Relaxed structures from a DFT study of Na on In's site in InP (F-43m)

They can include metastable forms and reference structures, such as a clean host or a free molecule. Learned potentials proposed many of the starting structures, and made any amorphous part.

A periodic cell (In127NaP128, charge -2), relaxed in DD-r2SCAN (10.3% exact exchange):
256
Lattice="-11.784 11.784 11.784 11.784 -11.784 11.784 11.784 11.784 -11.784" pbc="T T T"
In 11.784 8.838 -8.838
P 13.255 7.364 -7.363
P 10.309 10.312 -7.367
In 5.896 5.89 -5.889
In 11.786 5.89 -5.882
In 8.84 8.834 -5.889
In 5.885 11.779 -5.886
In 8.828 14.727 -5.894
P 7.366 4.421 -4.416
P 13.256 4.418 -4.409
P 4.422 7.36 -4.416
P 10.309 7.364 -4.416
P 7.369 10.308 -4.416
P 4.448 13.257 -4.39
In 11.787 8.852 -2.96
In 2.951 11.779 -2.953
In 11.784 2.946 -2.916
In 2.949 5.89 -2.942
In 8.85 5.879 -2.929
In 14.735 5.897 -2.939
In 5.897 8.832 -2.94
In 8.84 11.781 -2.942
In 5.906 14.727 -2.932
P 1.475 1.475 -1.471
P 13.257 1.472 -1.454
P 19.146 1.472 -1.472
P 4.421 4.421 -1.472
P 10.31 4.42 -1.454
P 16.232 4.419 -1.502
P 1.473 7.352 -1.459
P 7.368 7.362 -1.47
P 13.257 7.394 -1.502
P 4.422 10.308 -1.468
P 10.309 10.309 -1.472
P 7.378 13.257 -1.459
P 4.418 16.205 -1.475
P 1.474 19.148 -1.475
In 0 0.009 0.009
In 11.731 0.006 0.006
In 17.659 0.013 0.013
In 2.956 2.943 0.002
In 8.844 2.893 0.006
In 20.612 2.949 0.002
In 14.724 2.999 0.006
In -0.001 5.883 0.009
In 5.909 5.879 0.013
In 11.836 5.886 0.006
In 2.949 8.834 0.002
In 8.85 8.821 0.013
In 5.896 11.781 0.002
In 11.786 11.774 0.002
In 2.944 14.727 -0.01
In 5.888 17.674 -0.003
In 2.944 20.618 -0.003
P 10.262 1.424 1.424
P 13.306 4.468 1.424
P 1.475 -1.472 1.475
P 13.258 -1.454 1.472
P 19.146 -1.472 1.472
P -1.478 1.477 1.478
P 4.429 1.474 1.474
P 16.184 1.472 1.472
P 1.478 4.415 1.478
P 7.383 4.42 1.472
P 19.139 4.418 1.474
P 10.31 7.347 1.472
P -1.475 7.364 1.475
P 4.421 7.364 1.472
P 1.471 10.312 1.471
P 7.366 10.309 1.472
P 13.256 10.301 1.474
P -1.469 13.261 1.468
P 4.417 13.259 1.471
P 1.468 16.199 1.468
P -1.471 19.148 1.471
P 4.405 19.136 1.473
In 11.784 -2.916 2.946
In 2.956 0.002 2.944
In 8.844 0.006 2.894
In 20.612 0.002 2.949
In 0 2.946 2.946
In 5.921 2.946 2.946
Na 11.784 2.946 2.946
In 17.646 2.946 2.946
In 2.956 5.89 2.949
In 14.724 5.886 2.894
In 0 8.838 2.946
In 11.784 8.809 2.946
In 5.877 8.852 2.949
In -2.937 11.793 2.947
In 2.937 11.793 2.946
In 8.84 11.774 2.949
In 0 14.73 2.946
In 5.892 14.73 2.946
In -2.937 17.667 2.946
In 2.937 17.667 2.947
In 14.724 0.006 2.999
In 8.844 5.886 2.999
P 7.366 -4.417 4.421
P 13.256 -4.409 4.418
P 4.421 -1.472 4.421
P 10.31 -1.454 4.42
P 16.232 -1.502 4.419
P 1.478 1.477 4.415
P 7.383 1.472 4.42
P 19.139 1.474 4.418
P -1.478 4.415 4.415
P 4.429 4.418 4.418
P 16.184 4.42 4.42
P 13.258 7.347 4.42
P -4.422 7.364 4.421
P 1.475 7.364 4.417
P 7.336 7.394 4.419
P -1.471 10.312 4.421
P 4.405 10.325 4.419
P 10.312 10.301 4.418
P -4.418 13.259 4.421
P 1.468 13.261 4.424
P 7.366 13.255 4.417
P -1.469 16.199 4.424
P 4.417 16.201 4.421
P -4.406 19.136 4.419
P 13.306 1.424 4.468
P 10.262 4.468 4.468
In 5.896 -5.889 5.89
In 11.786 -5.882 5.89
In 2.949 -2.942 5.89
In 8.85 -2.929 5.88
In 14.735 -2.939 5.898
In -0.001 0.009 5.883
In 5.909 0.013 5.88
In 11.836 0.006 5.886
In 2.956 2.949 5.89
In 14.724 2.894 5.886
In 8.844 2.999 5.886
In 0 5.883 5.883
In 5.899 5.897 5.898
In 11.731 5.886 5.886
In 17.659 5.879 5.88
In -2.949 8.834 5.89
In 2.944 8.842 5.895
In 8.832 8.831 5.898
In 14.717 8.821 5.88
In -0.003 11.786 5.902
In 5.888 11.786 5.895
In 11.781 11.774 5.89
In -2.944 14.727 5.902
In 2.944 14.733 5.902
P 10.31 1.472 7.347
P 13.258 4.42 7.347
P 13.255 -7.363 7.364
P 4.422 -4.416 7.361
P 10.309 -4.417 7.364
P 1.473 -1.459 7.352
P 7.368 -1.47 7.362
P 13.257 -1.502 7.394
P -1.475 1.475 7.364
P 4.421 1.472 7.364
P -4.422 4.421 7.364
P 1.475 4.417 7.364
P 7.336 4.419 7.394
P -1.473 7.352 7.352
P 4.414 7.368 7.368
P 10.311 7.394 7.394
P 16.2 7.362 7.362
P -4.423 10.308 7.361
P 1.474 10.312 7.368
P 7.361 10.316 7.368
P -1.472 13.258 7.375
P 4.418 13.256 7.368
In 11.784 -8.838 8.838
In 8.84 -5.889 8.834
In 5.897 -2.94 8.833
In 2.949 0.002 8.834
In 8.85 0.013 8.821
In 0 2.946 8.838
In 11.784 2.946 8.809
In -2.949 5.89 8.834
In 2.944 5.895 8.842
In 8.832 5.897 8.831
In 14.717 5.879 8.821
In -5.898 8.832 8.833
In -0.003 8.824 8.824
In 5.886 8.844 8.844
In -2.952 11.779 8.845
In 8.835 11.786 8.842
In -5.907 14.727 8.824
In 5.906 14.733 8.824
In 11.787 -2.96 8.852
In 5.877 2.949 8.853
In 11.781 8.852 8.852
In 2.933 11.797 8.855
P 10.309 -7.367 10.313
P 7.369 -4.416 10.308
P 4.422 -1.468 10.308
P 10.309 -1.472 10.309
P 1.471 1.471 10.313
P 7.366 1.472 10.309
P 13.256 1.474 10.301
P -1.471 4.421 10.313
P 4.405 4.419 10.325
P 10.312 4.418 10.301
P -4.423 7.36 10.308
P 1.474 7.367 10.312
P 7.361 7.368 10.316
P -7.37 10.308 10.308
P -1.473 10.282 10.282
P 4.416 10.314 10.314
P 10.311 10.325 10.325
P -4.448 13.257 10.282
In 5.885 -5.887 11.779
In 2.951 -2.953 11.779
In 8.84 -2.942 11.781
In 5.896 0.002 11.781
In 11.786 0.002 11.774
In -2.937 2.947 11.793
In 2.937 2.945 11.793
In 8.84 2.949 11.774
In -0.003 5.902 11.786
In 5.888 5.895 11.786
In 11.781 5.89 11.774
In -2.952 8.845 11.779
In 8.835 8.842 11.786
In 2.933 8.855 11.797
In -5.885 11.779 11.779
P 4.448 -4.39 13.257
P 7.378 -1.459 13.257
P -1.469 1.468 13.262
P 4.417 1.471 13.259
P -4.418 4.421 13.259
P 1.468 4.424 13.262
P 7.366 4.417 13.255
P -1.472 7.375 13.258
P 4.418 7.367 13.256
P -4.448 10.282 13.257
In 8.828 -5.894 14.728
In 5.906 -2.932 14.727
In 2.944 -0.01 14.728
In 0 2.946 14.73
In 5.892 2.946 14.73
In -2.944 5.902 14.728
In 2.944 5.902 14.733
In -5.907 8.824 14.727
In 5.906 8.824 14.733
P 4.418 -1.475 16.205
P 1.468 1.468 16.199
P -1.469 4.424 16.199
P 4.417 4.421 16.201
In 5.888 -0.003 17.674
In -2.937 2.945 17.667
In 2.937 2.947 17.667
P 1.474 -1.475 19.148
P -1.471 1.471 19.148
P 4.405 1.473 19.136
P -4.406 4.419 19.136
In 2.944 -0.003 20.618

A periodic cell (In127NaP128, charge -1, net moment 1 μB), relaxed in r2SCAN:
256
Lattice="-11.8135 11.8135 11.8135 11.8135 -11.8135 11.8135 11.8135 11.8135 -11.8135" pbc="T T T"
In 8.817 11.765 -8.818
P 13.294 7.352 -7.354
P 10.351 10.313 -7.386
P 7.356 13.292 -7.357
In 8.866 8.856 -5.909
In 5.887 11.805 -5.888
P 7.388 4.431 -4.433
P 13.29 4.417 -4.418
P 4.433 7.388 -4.434
P 10.338 7.379 -4.427
P 7.385 10.334 -4.43
P 4.419 13.293 -4.42
In 2.959 5.901 -2.96
In 8.861 5.906 -2.953
In 14.766 5.905 -2.954
In 5.908 8.859 -2.953
In 11.815 8.862 -2.96
In 8.859 11.814 -2.955
In 11.811 2.945 -2.946
In 2.945 11.811 -2.946
In 5.902 14.77 -2.948
In 2.939 17.74 -2.939
P 1.486 1.514 -1.487
P 7.375 1.475 -1.476
P 13.293 1.472 -1.473
P 10.335 4.427 -1.474
P 16.243 4.428 -1.48
P 4.461 4.459 -1.48
P 1.477 7.375 -1.477
P 7.396 7.395 -1.476
P 13.289 7.384 -1.478
P 4.429 10.335 -1.475
P 10.341 10.34 -1.48
P 1.474 13.295 -1.474
P 7.383 13.29 -1.477
P 4.427 16.249 -1.478
P 1.472 19.22 -1.472
In 2.962 2.941 -0.063
In 5.884 0 0
In 11.812 0 0
In 17.735 0.001 0.001
In 8.852 2.95 -0.002
In 14.769 2.954 0.001
In -0.002 5.892 0.001
In 5.923 5.92 -0.001
In 11.811 5.907 0
In 2.951 8.853 -0.002
In 8.868 8.867 0.002
In -0.001 11.815 0
In 5.906 11.813 0.002
In 2.951 14.775 0.002
In -0.001 17.743 0
Na -0.113 0.112 0.112
P 1.486 -1.487 1.515
P 7.375 -1.477 1.475
P 13.293 -1.473 1.472
P 4.415 1.477 1.477
P 10.332 1.474 1.474
P 16.245 1.475 1.475
P 1.5 4.427 1.462
P 7.383 4.428 1.479
P 13.29 4.43 1.477
P -1.475 7.381 1.475
P 4.434 7.386 1.476
P 10.338 7.384 1.479
P 1.473 10.334 1.472
P 7.386 10.339 1.478
P -1.475 13.294 1.474
P 4.428 13.293 1.475
P 1.476 16.252 1.475
P -1.478 19.212 1.477
P -1.695 1.694 1.695
In 11.811 -2.946 2.945
In 2.962 -0.064 2.941
In 5.895 2.941 2.942
In 11.811 2.949 2.949
In 2.957 5.904 2.947
In -2.949 11.815 2.949
In 2.946 11.815 2.945
In -2.942 17.732 2.942
In 0.063 20.665 2.941
In 8.852 -0.003 2.951
In 14.769 0 2.954
In 0.048 2.995 2.996
In 17.715 2.953 2.953
In -2.954 5.911 2.954
In 8.859 5.903 2.952
In 14.761 5.911 2.957
In -0.001 8.858 2.954
In 5.907 8.861 2.953
In 11.811 8.862 2.962
In 8.863 11.811 2.962
In 0.002 14.775 2.951
In 5.91 14.765 2.954
In 2.96 17.724 2.956
P 7.388 -4.433 4.432
P 13.29 -4.418 4.417
P 10.335 -1.474 4.427
P 16.243 -1.48 4.428
P 1.5 1.462 4.428
P 7.383 1.478 4.429
P 13.29 1.477 4.43
P 4.431 4.428 4.428
P 10.338 4.424 4.424
P 16.241 4.433 4.433
P -4.433 7.386 4.433
P 1.479 7.384 4.428
P 7.382 7.38 4.426
P 13.291 7.386 4.436
P -1.477 10.336 4.43
P 4.418 10.337 4.417
P 10.338 10.337 4.438
P -4.425 13.288 4.424
P 1.474 13.291 4.428
P 7.384 13.292 4.43
P -1.479 16.244 4.429
P 4.433 16.239 4.432
P -4.428 19.196 4.428
P 4.461 -1.481 4.459
P -1.48 4.457 4.457
In 2.96 -2.96 5.902
In 8.861 -2.953 5.906
In 14.766 -2.954 5.905
In -0.002 0.001 5.892
In 5.923 -0.001 5.92
In 11.811 0 5.908
In 2.957 2.947 5.904
In -2.954 2.953 5.911
In 8.859 2.952 5.903
In 14.761 2.957 5.911
In -5.914 5.913 5.913
In 0.008 5.926 5.926
In 5.905 5.903 5.904
In 11.809 5.903 5.903
In -2.957 8.865 5.911
In 2.954 8.86 5.905
In 8.857 8.853 5.911
In -5.904 11.817 5.903
In 0 11.815 5.908
In 5.893 11.812 5.89
In -2.952 14.768 5.903
In 2.952 14.766 5.906
In -5.904 17.721 5.904
In 0.001 17.703 5.92
P 13.293 -7.355 7.352
P 4.433 -4.434 7.388
P 10.338 -4.427 7.379
P 1.477 -1.478 7.375
P 7.397 -1.477 7.395
P 13.289 -1.478 7.384
P -1.476 1.475 7.382
P 4.434 1.475 7.386
P 10.338 1.479 7.385
P -4.433 4.433 7.386
P 1.479 4.428 7.384
P 7.382 4.425 7.38
P 13.291 4.436 7.386
P -7.388 7.388 7.388
P -1.48 7.394 7.394
P 4.425 7.38 7.38
P 10.339 7.373 7.373
P -4.436 10.335 7.387
P 1.478 10.338 7.384
P 7.354 10.333 7.352
P -7.373 13.288 7.373
P -1.48 13.288 7.385
P 4.427 13.289 7.379
In 8.866 -5.91 8.856
In 5.908 -2.953 8.86
In 11.815 -2.96 8.862
In 2.951 -0.003 8.854
In 8.868 0.002 8.868
In -0.001 2.954 8.858
In 5.907 2.952 8.861
In 11.811 2.962 8.862
In -2.957 5.911 8.865
In 2.954 5.905 8.861
In 8.857 5.91 8.854
In -5.927 8.874 8.875
In 0.002 8.868 8.868
In 5.912 8.853 8.854
In 11.764 8.887 8.887
In 8.872 11.75 8.851
In -2.962 11.815 8.862
In 2.96 11.811 8.862
In -8.887 11.863 8.887
In -5.911 14.769 8.854
In 5.909 14.761 8.856
P 10.351 -7.386 10.313
P 7.385 -4.43 10.334
P 4.429 -1.476 10.336
P 10.341 -1.48 10.34
P 1.473 1.472 10.334
P 7.386 1.478 10.34
P -1.477 4.43 10.337
P 4.418 4.416 10.337
P 10.338 4.438 10.337
P -4.436 7.386 10.335
P 1.477 7.384 10.338
P 7.354 7.352 10.333
P -7.407 10.341 10.341
P -1.482 10.339 10.34
P 4.438 10.336 10.336
P 10.299 10.327 10.327
P 7.386 13.276 10.313
In 8.817 -8.818 11.765
In 5.887 -5.888 11.805
In 8.859 -2.956 11.814
In 2.945 -2.946 11.812
In -0.001 0 11.815
In 5.906 0.002 11.814
In -2.949 2.949 11.815
In 2.946 2.945 11.815
In 8.863 2.961 11.811
In -5.904 5.903 11.818
In 0 5.907 11.815
In 5.893 5.89 11.813
In -2.962 8.862 11.816
In 2.96 8.862 11.811
In 8.872 8.851 11.75
In -8.887 8.887 11.863
P 7.356 -7.357 13.293
P 4.419 -4.42 13.294
P 1.474 -1.474 13.295
P 7.383 -1.477 13.29
P -1.475 1.474 13.294
P 4.429 1.475 13.293
P -4.425 4.424 13.289
P 1.474 4.427 13.291
P 7.385 4.43 13.292
P -7.373 7.373 13.288
P -1.48 7.384 13.288
P 4.427 7.379 13.289
P 7.386 10.313 13.276
In 5.902 -2.948 14.771
In 2.951 0.002 14.775
In 0.002 2.95 14.775
In 5.91 2.954 14.766
In -2.952 5.903 14.768
In 2.952 5.906 14.766
In -5.911 8.853 14.77
In 5.909 8.856 14.761
P 4.427 -1.478 16.25
P -1.479 4.428 16.244
P 4.433 4.431 16.239
P 1.476 1.475 16.252
In 2.939 -2.939 17.74
In -0.001 0 17.743
In -2.942 2.941 17.732
In 2.96 2.956 17.724
In -5.904 5.903 17.721
In 0.001 5.92 17.703
P 1.472 -1.473 19.22
P -1.478 1.477 19.212
P -4.428 4.428 19.196
In 0.063 2.941 20.665

A periodic cell (In127NaP128, charge -2), relaxed in r2SCAN:
256
Lattice="-11.8135 11.8135 11.8135 11.8135 -11.8135 11.8135 11.8135 11.8135 -11.8135" pbc="T T T"
In 11.813 8.86 -8.86
P 13.288 7.382 -7.381
P 10.334 10.338 -7.385
In 5.911 5.905 -5.903
In 11.816 5.905 -5.896
In 8.862 8.856 -5.903
In 5.9 11.808 -5.901
In 8.85 14.764 -5.909
P 7.384 4.431 -4.427
P 13.289 4.429 -4.419
P 4.433 7.379 -4.426
P 10.335 7.382 -4.427
P 7.388 10.333 -4.426
P 4.459 13.29 -4.401
In 11.816 8.875 -2.968
In 2.959 11.808 -2.96
In 11.813 2.953 -2.923
In 2.956 5.905 -2.949
In 8.873 5.894 -2.936
In 14.772 5.912 -2.947
In 5.913 8.854 -2.947
In 8.862 11.811 -2.949
In 5.921 14.764 -2.939
P 1.479 1.478 -1.475
P 13.29 1.476 -1.457
P 19.194 1.475 -1.475
P 4.433 4.431 -1.475
P 10.336 4.431 -1.457
P 16.272 4.43 -1.505
P 1.477 7.37 -1.463
P 7.387 7.38 -1.473
P 13.29 7.412 -1.505
P 4.433 10.333 -1.472
P 10.335 10.334 -1.475
P 7.397 13.29 -1.463
P 4.429 16.245 -1.479
P 1.478 19.196 -1.479
In 0 0.009 0.009
In 11.76 0.006 0.006
In 17.703 0.013 0.013
In 8.866 2.9 0.006
In 2.963 2.951 0.002
In 14.761 3.007 0.006
In 20.663 2.956 0.002
In -0.001 5.898 0.009
In 5.924 5.894 0.013
In 11.867 5.901 0.006
In 8.873 8.843 0.013
In 2.956 8.856 0.003
In 5.911 11.811 0.003
In 11.816 11.803 0.002
In 2.951 14.764 -0.01
In 5.902 17.718 -0.003
In 2.951 20.67 -0.003
P 10.289 1.429 1.429
P 13.337 4.478 1.429
P 1.479 -1.475 1.479
P 13.29 -1.457 1.476
P 19.194 -1.475 1.476
P -1.482 1.481 1.481
P 4.44 1.478 1.478
P 16.224 1.476 1.476
P 1.482 4.426 1.481
P 7.403 4.431 1.476
P 19.186 4.429 1.478
P -1.479 7.382 1.479
P 4.433 7.382 1.476
P 10.336 7.364 1.476
P 1.475 10.338 1.475
P 7.384 10.334 1.476
P 13.289 10.327 1.478
P -1.473 13.295 1.472
P 4.428 13.292 1.475
P 1.472 16.239 1.472
P -1.475 19.196 1.475
P 4.416 19.183 1.477
In 8.866 0.006 2.9
In 14.761 5.901 2.9
In 11.813 -2.924 2.954
In 2.963 0.002 2.951
In 14.761 0.006 3.007
In 20.663 0.002 2.956
In 0 2.953 2.954
In 5.936 2.953 2.954
Na 11.813 2.953 2.954
In 17.69 2.953 2.954
In 2.963 5.905 2.956
In 8.866 5.901 3.007
In 11.813 8.83 2.954
In 0 8.86 2.954
In 5.892 8.875 2.957
In -2.944 11.823 2.954
In 2.944 11.823 2.953
In 8.862 11.803 2.956
In 0 14.767 2.954
In 5.906 14.767 2.954
In -2.944 17.711 2.953
In 2.944 17.711 2.954
P 7.384 -4.427 4.432
P 13.289 -4.42 4.429
P 4.433 -1.475 4.432
P 10.336 -1.457 4.431
P 16.272 -1.506 4.43
P 1.482 1.481 4.426
P 7.403 1.476 4.431
P 19.186 1.478 4.429
P -1.482 4.426 4.426
P 4.44 4.429 4.429
P 16.224 4.431 4.431
P -4.433 7.382 4.432
P 1.479 7.382 4.429
P 7.354 7.412 4.43
P 13.29 7.364 4.431
P -1.475 10.338 4.433
P 10.337 10.326 4.429
P 4.416 10.351 4.43
P -4.429 13.292 4.433
P 1.472 13.295 4.436
P 7.385 13.288 4.429
P -1.473 16.239 4.436
P 4.428 16.242 4.433
P -4.417 19.183 4.43
P 13.337 1.429 4.478
P 10.289 4.478 4.478
In 5.911 -5.904 5.905
In 11.816 -5.896 5.905
In 2.956 -2.949 5.905
In 8.873 -2.936 5.894
In 14.772 -2.947 5.913
In -0.001 0.009 5.898
In 5.924 0.013 5.894
In 11.867 0.006 5.901
In 14.761 2.9 5.901
In 2.963 2.956 5.905
In 8.866 3.007 5.901
In 0 5.898 5.898
In 5.913 5.913 5.913
In 11.76 5.901 5.901
In 17.703 5.894 5.894
In 14.754 8.843 5.894
In -2.957 8.856 5.905
In 2.951 8.864 5.91
In 8.854 8.854 5.913
In -0.003 11.816 5.917
In 5.902 11.816 5.91
In 11.81 11.803 5.905
In -2.952 14.764 5.917
In 2.951 14.77 5.917
P 13.288 -7.381 7.382
P 4.433 -4.426 7.379
P 10.335 -4.427 7.382
P 1.477 -1.463 7.37
P 7.387 -1.473 7.38
P 13.29 -1.506 7.413
P -1.479 1.479 7.382
P 4.433 1.475 7.383
P 10.336 1.476 7.364
P -4.433 4.432 7.382
P 1.479 4.428 7.382
P 7.354 4.43 7.413
P 13.29 4.431 7.364
P -1.477 7.37 7.37
P 4.425 7.387 7.387
P 10.337 7.413 7.413
P 16.24 7.38 7.38
P -4.434 10.333 7.379
P 1.478 10.338 7.386
P 7.38 10.342 7.387
P -1.476 13.291 7.394
P 4.429 13.289 7.386
In 8.873 0.013 8.843
In 11.813 2.953 8.831
In 14.754 5.894 8.843
In -0.004 8.846 8.846
In -5.922 14.764 8.846
In 5.921 14.77 8.846
In 11.813 -8.86 8.86
In 8.862 -5.904 8.856
In 11.816 -2.968 8.875
In 5.912 -2.947 8.854
In 2.956 0.002 8.856
In 0 2.954 8.86
In 5.892 2.957 8.875
In -2.957 5.905 8.856
In 2.951 5.91 8.864
In 8.854 5.913 8.854
In -5.913 8.854 8.854
In 5.9 8.866 8.866
In 11.81 8.875 8.875
In -2.959 11.808 8.867
In 2.94 11.827 8.878
In 8.857 11.816 8.864
P 10.334 -7.385 10.338
P 7.388 -4.426 10.333
P 4.433 -1.472 10.334
P 10.335 -1.475 10.334
P 1.475 1.475 10.338
P 7.384 1.475 10.334
P 13.289 1.478 10.327
P -1.475 4.432 10.338
P 10.337 4.429 10.327
P -4.434 7.379 10.334
P 1.478 7.386 10.338
P 7.38 7.387 10.342
P -7.389 10.333 10.334
P -1.477 10.308 10.308
P 4.426 10.341 10.341
P -4.459 13.29 10.308
P 4.416 4.43 10.351
P 10.336 10.351 10.351
In 5.9 -5.901 11.808
In 2.959 -2.96 11.808
In 8.862 -2.949 11.811
In 5.911 0.002 11.811
In 11.816 0.002 11.803
In -2.944 2.954 11.823
In 2.944 2.953 11.823
In 8.862 2.956 11.804
In -0.003 5.917 11.816
In 5.902 5.91 11.816
In 11.81 5.905 11.804
In -2.959 8.867 11.808
In 2.94 8.878 11.827
In 8.857 8.864 11.816
In -5.901 11.808 11.808
P 4.459 -4.401 13.29
P 7.397 -1.463 13.29
P -1.473 1.471 13.295
P 4.428 1.475 13.292
P -4.429 4.432 13.292
P 1.472 4.436 13.295
P 7.385 4.428 13.288
P -1.476 7.394 13.291
P 4.429 7.386 13.289
P -4.459 10.308 13.29
In 8.85 -5.909 14.764
In 5.921 -2.939 14.764
In 2.951 -0.01 14.764
In 0 2.953 14.767
In 5.907 2.953 14.767
In -2.952 5.917 14.764
In 2.951 5.917 14.77
In -5.922 8.846 14.764
In 5.921 8.846 14.77
P 4.429 -1.479 16.245
P 1.472 1.471 16.239
P -1.473 4.435 16.239
P 4.428 4.432 16.242
In 5.902 -0.003 17.718
In -2.944 2.953 17.711
In 2.944 2.954 17.711
P 1.478 -1.479 19.196
P -1.475 1.474 19.196
P 4.416 1.477 19.183
P -4.417 4.43 19.183
In 2.951 -0.003 20.67
